Relaxed surfaces of Sr4SiGe (R-3m)

Miller indices refer to the conventional cell with roughly a = 5.5 Å, c = 53.5 Å. A slab's termination, or an adsorbate's site, needn't be the most stable one. Unless it was free, the lattice is the bulk crystal's, which may come from another functional.

A (0001) slab (2 Ge, 2 Si and 8 Sr atoms), relaxed in r2SCAN:
12
Lattice="5.4005 0 0 -2.7003 4.677 0 0 0 30.8292" pbc="T T F"
Sr 0 0 7.669
Ge 0 3.118 8.79
Sr 2.7 1.559 9.911
Sr 0 3.118 12.113
Si 2.7 1.559 13.217
Sr 0 0 14.314
Sr 2.7 1.559 16.515
Si 0 0 17.612
Sr 0 3.118 18.716
Sr 0 0 20.918
Ge 0 3.118 22.04
Sr 2.7 1.559 23.161

A (0001) slab with O added as an adsorbate (2 Ge, 1 O, 2 Si and 8 Sr atoms), relaxed in r2SCAN with the first 9 atoms held:
13
Lattice="5.4005 0 0 -2.7003 4.677 0 0 0 30.8292" pbc="T T F"
Sr 0 0 6.419
Ge 0 3.118 7.54
Sr 2.7 1.559 8.661
Sr 0 3.118 10.863
Si 2.7 1.559 11.967
Sr 0 0 13.064
Sr 2.7 1.559 15.265
Si 0 0 16.362
Sr 0 3.118 17.466
Sr -2.662 4.612 19.833
Ge -0.12 2.967 20.803
O -1.312 4.156 21.735
Sr 2.628 1.457 22.042

A (0001) slab with O added as an adsorbate (2 Ge, 1 O, 2 Si and 8 Sr atoms), relaxed in r2SCAN with the first 9 atoms held:
13
Lattice="5.4005 0 0 -2.7003 4.677 0 0 0 30.8292" pbc="T T F"
Sr 0 0 6.419
Ge 0 3.118 7.54
Sr 2.7 1.559 8.661
Sr 0 3.118 10.863
Si 2.7 1.559 11.967
Sr 0 0 13.064
Sr 2.7 1.559 15.265
Si 0 0 16.362
Sr 0 3.118 17.466
Sr 0.249 0.141 19.51
O -1.073 2.482 19.607
Ge 0.281 3.277 20.821
Sr 3.044 1.752 21.508

A (0001) slab with S added as an adsorbate (2 Ge, 1 S, 2 Si and 8 Sr atoms), relaxed in r2SCAN with the first 9 atoms held:
13
Lattice="5.4005 0 0 -2.7003 4.677 0 0 0 30.8292" pbc="T T F"
Sr 0 0 6.419
Ge 0 3.118 7.54
Sr 2.7 1.559 8.661
Sr 0 3.118 10.863
Si 2.7 1.559 11.967
Sr 0 0 13.064
Sr 2.7 1.559 15.265
Si 0 0 16.362
Sr 0 3.118 17.466
Sr -2.602 4.621 19.747
Ge 0.046 3.093 20.603
Sr 2.778 1.515 21.952
S -1.235 3.832 22.493

A (0001) slab with S added as an adsorbate (2 Ge, 1 S, 2 Si and 8 Sr atoms), relaxed in r2SCAN with the first 9 atoms held:
13
Lattice="5.4005 0 0 -2.7003 4.677 0 0 0 30.8292" pbc="T T F"
Sr 0 0 6.419
Ge 0 3.118 7.54
Sr 2.7 1.559 8.661
Sr 0 3.118 10.863
Si 2.7 1.559 11.967
Sr 0 0 13.064
Sr 2.7 1.559 15.265
Si 0 0 16.362
Sr 0 3.118 17.466
Sr 0.049 0.027 19.637
Ge 0.11 3.18 20.545
Sr 2.495 1.443 22.301
S -0.348 2.927 22.865

A (0001) slab with S added as an adsorbate (2 Ge, 1 S, 2 Si and 8 Sr atoms, net moment 2 μB), relaxed in r2SCAN with the first 9 atoms held:
13
Lattice="5.4005 0 0 -2.7003 4.677 0 0 0 30.8292" pbc="T T F"
Sr 0 0 6.419
Ge 0 3.118 7.54
Sr 2.7 1.559 8.661
Sr 0 3.118 10.863
Si 2.7 1.559 11.967
Sr 0 0 13.064
Sr 2.7 1.559 15.265
Si 0 0 16.362
Sr 0 3.118 17.466
Sr 2.669 4.66 20.027
Ge -0.078 3.074 20.618
Sr 2.9 1.676 22.725
S 0.189 0.11 22.919
